Relaxed surfaces of BiTe15Zr8 (Pm)

Miller indices refer to the conventional cell with roughly a = 27.8 Å, b = 4.0 Å, c = 7.0 Å, beta = 90.0°. A slab's termination, or an adsorbate's site, needn't be the most stable one. Unless it was free, the lattice is the bulk crystal's, which may come from another functional.

A (001) slab (2 Bi, 30 Te and 16 Zr atoms), relaxed in r2SCAN with the first 24 atoms held:
48
Lattice="4.0096 0 0 0 27.783 0 0 0 25.6891" pbc="T T F"
Te 2.005 26.638 6.234
Te 0 2.327 6.299
Te 0 16.216 6.346
Te 2.005 19.688 6.322
Te 0 23.145 6.264
Te 2.005 5.771 6.357
Te 0 9.245 6.365
Te 2.005 12.732 6.359
Zr 2.005 1.137 8.025
Zr 0 25.482 7.987
Zr 0 4.599 8.119
Zr 2.005 8.079 8.131
Zr 0 11.569 8.125
Zr 2.005 15.062 8.115
Zr 0 18.554 8.098
Zr 2.005 22.039 8.062
Te 0 20.887 9.836
Te 2.005 24.369 9.808
Te 2.005 3.42 9.87
Te 0 6.916 9.89
Te 2.005 10.408 9.886
Te 0 13.899 9.877
Te 2.005 17.391 9.862
Bi 0 27.75 10.002
Te 0 23.161 13.235
Te 2.005 26.652 13.171
Te 0 2.334 13.251
Te 2.005 5.766 13.347
Te 2.005 12.74 13.342
Te 0 16.238 13.33
Te 2.005 19.714 13.309
Te 0 9.239 13.358
Zr 0 25.501 14.928
Zr 2.005 1.137 14.96
Zr 2.005 22.064 15.041
Zr 0 4.591 15.098
Zr 2.005 8.076 15.124
Zr 0 11.574 15.105
Zr 2.005 15.076 15.093
Zr 0 18.575 15.085
Te 2.005 3.372 16.843
Te 2.005 17.408 16.848
Te 0 20.921 16.819
Te 2.005 24.427 16.768
Te 0 6.897 16.882
Te 2.005 10.412 16.873
Te 0 13.909 16.857
Bi 0 27.76 16.969

A (001) slab with H added as an adsorbate (4 Bi, 1 H, 60 Te and 32 Zr atoms), relaxed in r2SCAN with the first 48 atoms held:
97
Lattice="8.0193 0 0 0 27.783 0 0 0 25.6891" pbc="T T F"
Te 2.005 26.638 6.234
Te 6.014 26.638 6.234
Te 0 2.327 6.299
Te 4.01 2.327 6.299
Te 0 16.216 6.346
Te 4.01 16.216 6.346
Te 2.005 19.688 6.322
Te 6.014 19.688 6.322
Te 0 23.145 6.264
Te 4.01 23.145 6.264
Te 2.005 5.771 6.357
Te 6.014 5.771 6.357
Te 0 9.245 6.365
Te 4.01 9.245 6.365
Te 2.005 12.732 6.359
Te 6.014 12.732 6.359
Zr 2.005 1.137 8.025
Zr 6.014 1.137 8.025
Zr 0 25.482 7.987
Zr 4.01 25.482 7.987
Zr 0 4.599 8.119
Zr 4.01 4.599 8.119
Zr 2.005 8.079 8.131
Zr 6.014 8.079 8.131
Zr 0 11.569 8.125
Zr 4.01 11.569 8.125
Zr 2.005 15.062 8.115
Zr 6.014 15.062 8.115
Zr 0 18.554 8.098
Zr 4.01 18.554 8.098
Zr 2.005 22.039 8.062
Zr 6.014 22.039 8.062
Te 0 20.887 9.836
Te 4.01 20.887 9.836
Te 2.005 24.369 9.808
Te 6.014 24.369 9.808
Te 2.005 3.42 9.87
Te 6.014 3.42 9.87
Te 0 6.916 9.89
Te 4.01 6.916 9.89
Te 2.005 10.408 9.886
Te 6.014 10.408 9.886
Te 0 13.899 9.877
Te 4.01 13.899 9.877
Te 2.005 17.391 9.862
Te 6.014 17.391 9.862
Bi 0 27.75 10.002
Bi 4.01 27.75 10.002
Te 4.013 23.118 13.226
Te 8.016 23.118 13.226
Te 6.014 26.641 13.162
Te 2.005 26.671 13.239
Te 0.032 2.315 13.293
Te 3.978 2.315 13.293
Te 2.005 12.736 13.35
Te 6.014 12.735 13.349
Te 0 16.22 13.341
Te 4.009 16.22 13.341
Te 2.005 19.69 13.317
Te 6.014 19.677 13.313
Te 2.005 5.768 13.355
Te 6.014 5.764 13.351
Te 0.001 9.244 13.358
Te 4.008 9.244 13.358
Zr 6.014 1.159 14.939
Zr 4.027 25.45 14.902
Zr 8.002 25.45 14.902
Zr 2.005 22.033 15.047
Zr 6.014 22.031 15.029
Zr 2.005 1.15 15.063
Zr 4.014 4.597 15.116
Zr 8.015 4.597 15.116
Zr 2.005 8.074 15.121
Zr 6.014 8.08 15.116
Zr 0.001 11.569 15.112
Zr 4.009 11.569 15.112
Zr 2.005 15.065 15.107
Zr 6.014 15.061 15.106
Zr 4.011 18.554 15.096
Zr 8.018 18.554 15.096
Te 2.005 24.421 16.744
H 2.005 0.141 16.756
Te 0 20.904 16.824
Te 4.01 20.904 16.824
Te 6.014 24.382 16.77
Te 2.005 3.411 16.878
Te 6.014 3.385 16.851
Te 4.013 6.91 16.886
Te 8.015 6.91 16.886
Te 2.005 10.406 16.878
Te 6.014 10.406 16.876
Te 0 13.898 16.87
Te 4.01 13.898 16.87
Te 2.005 17.394 16.862
Te 6.014 17.392 16.862
Bi 4.215 27.65 17.053
Bi 7.814 27.65 17.053

A (001) slab with H added as an adsorbate (4 Bi, 1 H, 60 Te and 32 Zr atoms), relaxed in r2SCAN with the first 48 atoms held:
97
Lattice="8.0193 0 0 0 27.783 0 0 0 25.6891" pbc="T T F"
Te 2.005 26.638 6.234
Te 6.014 26.638 6.234
Te 0 2.327 6.299
Te 4.01 2.327 6.299
Te 0 16.216 6.346
Te 4.01 16.216 6.346
Te 2.005 19.688 6.322
Te 6.014 19.688 6.322
Te 0 23.145 6.264
Te 4.01 23.145 6.264
Te 2.005 5.771 6.357
Te 6.014 5.771 6.357
Te 0 9.245 6.365
Te 4.01 9.245 6.365
Te 2.005 12.732 6.359
Te 6.014 12.732 6.359
Zr 2.005 1.137 8.025
Zr 6.014 1.137 8.025
Zr 0 25.482 7.987
Zr 4.01 25.482 7.987
Zr 0 4.599 8.119
Zr 4.01 4.599 8.119
Zr 2.005 8.079 8.131
Zr 6.014 8.079 8.131
Zr 0 11.569 8.125
Zr 4.01 11.569 8.125
Zr 2.005 15.062 8.115
Zr 6.014 15.062 8.115
Zr 0 18.554 8.098
Zr 4.01 18.554 8.098
Zr 2.005 22.039 8.062
Zr 6.014 22.039 8.062
Te 0 20.887 9.836
Te 4.01 20.887 9.836
Te 2.005 24.369 9.808
Te 6.014 24.369 9.808
Te 2.005 3.42 9.87
Te 6.014 3.42 9.87
Te 0 6.916 9.89
Te 4.01 6.916 9.89
Te 2.005 10.408 9.886
Te 6.014 10.408 9.886
Te 0 13.899 9.877
Te 4.01 13.899 9.877
Te 2.005 17.391 9.862
Te 6.014 17.391 9.862
Bi 0 27.75 10.002
Bi 4.01 27.75 10.002
Te 0 23.104 13.18
Te 4.01 23.173 13.228
Te 2.01 26.685 13.222
Te 6.009 26.685 13.222
Te 0 2.336 13.277
Te 4.01 2.32 13.344
Te 2.005 5.789 13.341
Te 6.014 5.789 13.341
Te 0 9.271 13.337
Te 4.01 9.264 13.338
Te 2.007 12.748 13.333
Te 6.012 12.748 13.333
Te 0 16.217 13.318
Te 4.01 16.225 13.319
Te 2.008 19.684 13.284
Te 6.011 19.684 13.284
Zr 0 25.407 14.846
Zr 2.019 22.032 15.004
Zr 6 22.032 15.004
Zr 4.01 25.507 14.971
Zr 1.972 1.155 15.06
Zr 6.047 1.155 15.06
Zr 0 4.638 15.095
Zr 4.01 4.621 15.116
Zr 2.008 8.106 15.1
Zr 6.011 8.106 15.1
Zr 0 11.583 15.096
Zr 4.01 11.598 15.098
Zr 1.999 15.076 15.089
Zr 6.02 15.076 15.089
Zr 4.01 18.546 15.069
Zr 0 18.572 15.06
H 0 1.271 15.972
Te 2.005 17.408 16.838
Te 6.015 17.408 16.838
Te 0 20.899 16.788
Te 4.01 20.911 16.798
Te 1.977 24.377 16.755
Te 6.043 24.377 16.755
Te 2.012 3.452 16.867
Te 6.007 3.452 16.867
Te 0 6.942 16.868
Te 4.01 6.958 16.871
Te 2.002 10.432 16.863
Te 6.017 10.432 16.863
Te 0 13.919 16.857
Te 4.01 13.914 16.856
Bi 4.01 27.739 17
Bi 0 27.479 17.128

A (001) slab with N added as an adsorbate (4 Bi, 1 N, 60 Te and 32 Zr atoms), relaxed in r2SCAN with the first 48 atoms held:
97
Lattice="8.0193 0 0 0 27.783 0 0 0 25.6891" pbc="T T F"
Te 2.005 26.638 6.234
Te 6.014 26.638 6.234
Te 0 2.327 6.299
Te 4.01 2.327 6.299
Te 0 16.216 6.346
Te 4.01 16.216 6.346
Te 2.005 19.688 6.322
Te 6.014 19.688 6.322
Te 0 23.145 6.264
Te 4.01 23.145 6.264
Te 2.005 5.771 6.357
Te 6.014 5.771 6.357
Te 0 9.245 6.365
Te 4.01 9.245 6.365
Te 2.005 12.732 6.359
Te 6.014 12.732 6.359
Zr 2.005 1.137 8.025
Zr 6.014 1.137 8.025
Zr 0 25.482 7.987
Zr 4.01 25.482 7.987
Zr 0 4.599 8.119
Zr 4.01 4.599 8.119
Zr 2.005 8.079 8.131
Zr 6.014 8.079 8.131
Zr 0 11.569 8.125
Zr 4.01 11.569 8.125
Zr 2.005 15.062 8.115
Zr 6.014 15.062 8.115
Zr 0 18.554 8.098
Zr 4.01 18.554 8.098
Zr 2.005 22.039 8.062
Zr 6.014 22.039 8.062
Te 0 20.887 9.836
Te 4.01 20.887 9.836
Te 2.005 24.369 9.808
Te 6.014 24.369 9.808
Te 2.005 3.42 9.87
Te 6.014 3.42 9.87
Te 0 6.916 9.89
Te 4.01 6.916 9.89
Te 2.005 10.408 9.886
Te 6.014 10.408 9.886
Te 0 13.899 9.877
Te 4.01 13.899 9.877
Te 2.005 17.391 9.862
Te 6.014 17.391 9.862
Bi 0 27.75 10.002
Bi 4.01 27.75 10.002
Te 0.025 2.419 13.124
Te 2.034 26.59 13.231
Te 5.976 26.593 13.213
Te 4.027 2.244 13.295
Te 6.017 5.761 13.34
Te 6.014 19.698 13.33
Te 4.002 23.132 13.279
Te 2.017 5.771 13.35
Te 0.002 9.238 13.385
Te 4.014 9.238 13.378
Te 2.011 12.734 13.37
Te 6.015 12.737 13.369
Te 0.003 16.243 13.356
Te 4.007 16.235 13.357
Te 1.995 19.75 13.353
Te 0.013 23.291 13.364
Zr 1.747 1.086 14.935
Zr 6.253 1.07 14.98
Zr 6.034 22.097 15.036
Zr 4.018 25.446 14.977
Zr 4.006 4.492 15.05
Zr 7.997 4.606 15.082
Zr 2.024 8.046 15.143
Zr 6.01 8.07 15.139
Zr 0.007 11.565 15.128
Zr 4.004 11.573 15.134
Zr 2.007 15.097 15.117
Zr 6.017 15.071 15.114
Zr 4.02 18.604 15.11
Zr 8.014 18.589 15.116
Zr 1.968 22.086 15.115
Zr 7.997 25.79 15.214
N 0.02 0.129 15.66
Te 1.998 3.273 16.808
Te 6.024 3.363 16.829
Te 4.004 20.897 16.847
Te 4.012 6.85 16.866
Te 0.002 6.866 16.893
Te 2.008 10.399 16.895
Te 6.021 10.397 16.893
Te -0.001 13.904 16.875
Te 4.013 13.905 16.882
Te 2.002 17.402 16.873
Te 6.012 17.404 16.871
Te 8.009 20.917 16.87
Te 5.941 24.301 16.861
Te 1.987 24.471 16.866
Bi 4.256 27.634 17.115
Bi 7.257 27.543 17.754

A (001) slab (4 Bi, 60 Te and 32 Zr atoms), relaxed in r2SCAN with the first 48 atoms held:
96
Lattice="8.0193 0 0 0 27.783 0 0 0 25.6891" pbc="T T F"
Te 2.005 26.638 6.234
Te 6.014 26.638 6.234
Te 0 2.327 6.299
Te 4.01 2.327 6.299
Te 0 16.216 6.346
Te 4.01 16.216 6.346
Te 2.005 19.688 6.322
Te 6.014 19.688 6.322
Te 0 23.145 6.264
Te 4.01 23.145 6.264
Te 2.005 5.771 6.357
Te 6.014 5.771 6.357
Te 0 9.245 6.365
Te 4.01 9.245 6.365
Te 2.005 12.732 6.359
Te 6.014 12.732 6.359
Zr 2.005 1.137 8.025
Zr 6.014 1.137 8.025
Zr 0 25.482 7.987
Zr 4.01 25.482 7.987
Zr 0 4.599 8.119
Zr 4.01 4.599 8.119
Zr 2.005 8.079 8.131
Zr 6.014 8.079 8.131
Zr 0 11.569 8.125
Zr 4.01 11.569 8.125
Zr 2.005 15.062 8.115
Zr 6.014 15.062 8.115
Zr 0 18.554 8.098
Zr 4.01 18.554 8.098
Zr 2.005 22.039 8.062
Zr 6.014 22.039 8.062
Te 0 20.887 9.836
Te 4.01 20.887 9.836
Te 2.005 24.369 9.808
Te 6.014 24.369 9.808
Te 2.005 3.42 9.87
Te 6.014 3.42 9.87
Te 0 6.916 9.89
Te 4.01 6.916 9.89
Te 2.005 10.408 9.886
Te 6.014 10.408 9.886
Te 0 13.899 9.877
Te 4.01 13.899 9.877
Te 2.005 17.391 9.862
Te 6.014 17.391 9.862
Bi 0 27.75 10.002
Bi 4.01 27.75 10.002
Te 4.004 23.16 13.248
Te 8.014 23.16 13.247
Te 1.999 26.655 13.186
Te 6.009 26.654 13.189
Te 4.004 2.338 13.26
Te 8.01 2.339 13.259
Te 4.004 16.234 13.347
Te 8.014 16.234 13.347
Te 1.999 19.707 13.321
Te 6.009 19.709 13.322
Te 1.999 5.776 13.353
Te 6.008 5.775 13.352
Te 4.004 9.248 13.37
Te 8.013 9.248 13.37
Te 1.999 12.742 13.36
Te 6.009 12.742 13.36
Zr 4.002 25.502 14.946
Zr 8.016 25.5 14.945
Zr 2 1.143 14.974
Zr 6.009 1.138 14.98
Zr 4.004 4.594 15.101
Zr 8.014 4.593 15.101
Zr 1.998 8.079 15.133
Zr 6.009 8.078 15.133
Zr 4.005 11.575 15.122
Zr 8.013 11.576 15.122
Zr 1.999 15.075 15.111
Zr 6.009 15.079 15.111
Zr 4.004 18.577 15.098
Zr 8.014 18.578 15.098
Zr 2 22.065 15.05
Zr 6.009 22.065 15.052
Te 1.998 3.387 16.849
Te 6.009 3.388 16.85
Te 4.003 20.917 16.832
Te 8.014 20.916 16.831
Te 1.998 24.415 16.782
Te 6.009 24.42 16.781
Te 4.004 6.902 16.889
Te 8.013 6.902 16.889
Te 1.999 10.413 16.887
Te 6.008 10.412 16.888
Te 4.004 13.909 16.874
Te 8.013 13.909 16.875
Te 1.999 17.407 16.863
Te 6.009 17.408 16.863
Bi 3.998 27.772 16.975
Bi 8.016 27.771 16.975
